Relaxed structures from a DFT study of the aqueous cleavage of the Si-O bond of SiH3-OSiH3 (a cluster model of hydrogen silsesquioxane) by HF2⁻; 3 further explicit waters

They can include metastable forms and fragments. Learned potentials proposed many of the starting structures.

The reactants' complex (2 F, 13 H, 4 O and 2 Si atoms, charge -1, singlet), relaxed in B3LYP-D4 in a continuum of water:
21
pbc="F F F"
Si 1.737 1.69 0.774
O 0.717 1.23 -0.45
Si 0.777 0.686 -2.015
F -2.937 -1.001 -0.837
F -1.199 -2.456 -1.115
O -0.676 -0.546 2.579
O -1.989 1.031 0.626
O 0.644 -2.251 0.787
H 2.74 2.644 0.241
H 0.916 2.339 1.817
H 2.43 0.501 1.322
H 1.456 -0.63 -2.063
H -0.615 0.57 -2.495
H 1.529 1.66 -2.843
H -2.074 -1.728 -0.981
H -1.187 0.029 1.968
H -0.178 -1.142 1.975
H -2.377 0.31 0.075
H -1.139 1.232 0.192
H 1.431 -1.844 0.397
H -0.005 -2.323 0.044

The products' complex (2 F, 13 H, 4 O and 2 Si atoms, charge -1, singlet), relaxed in B3LYP-D4 in a continuum of water:
21
pbc="F F F"
Si -0.057 -2.636 -0.765
O -1.208 -1.541 -0.31
Si 2.026 1.038 -0.579
F 3.489 0.088 -0.591
F 0.468 2.06 -0.57
O -1.709 0.827 -1.715
O -1.284 -0.563 2.151
O -0.9 2.098 1.731
H 1.251 -2.335 -0.131
H -0.455 -4.017 -0.387
H 0.062 -2.554 -2.239
H 2.772 2.304 -0.796
H 1.462 0.304 -1.74
H 1.681 0.61 0.8
H -0.537 -0.865 2.69
H -0.408 2.139 0.877
H -0.948 1.341 -1.377
H -1.223 -1.211 0.637
H -1.141 0.413 2.034
H -1.744 2.543 1.557
H -1.597 -0.043 -1.277

An intermediate (2 F, 13 H, 4 O and 2 Si atoms, charge -1, singlet), relaxed in B3LYP-D4 in a continuum of water:
21
pbc="F F F"
Si 2.797 -0.208 -1.817
O 1.226 -0.16 -1.381
Si 0.139 1.221 -0.913
F -1.019 2.558 -0.415
F -0.147 -0.791 3.863
O -1.52 -1.1 1.893
O -2.655 1.323 1.307
O 0.067 -2.198 -0.034
H 3.042 0.564 -3.067
H 3.685 0.36 -0.763
H 3.197 -1.62 -2.05
H -1.045 0.458 -1.38
H 0.815 2.186 -1.823
H 0.577 1.154 0.507
H -0.715 -0.911 3.028
H -1.915 -0.236 1.609
H -0.972 -1.445 1.14
H -2.11 1.842 0.667
H -3.517 1.219 0.876
H 0.524 -1.504 -0.578
H -0.455 -2.712 -0.669
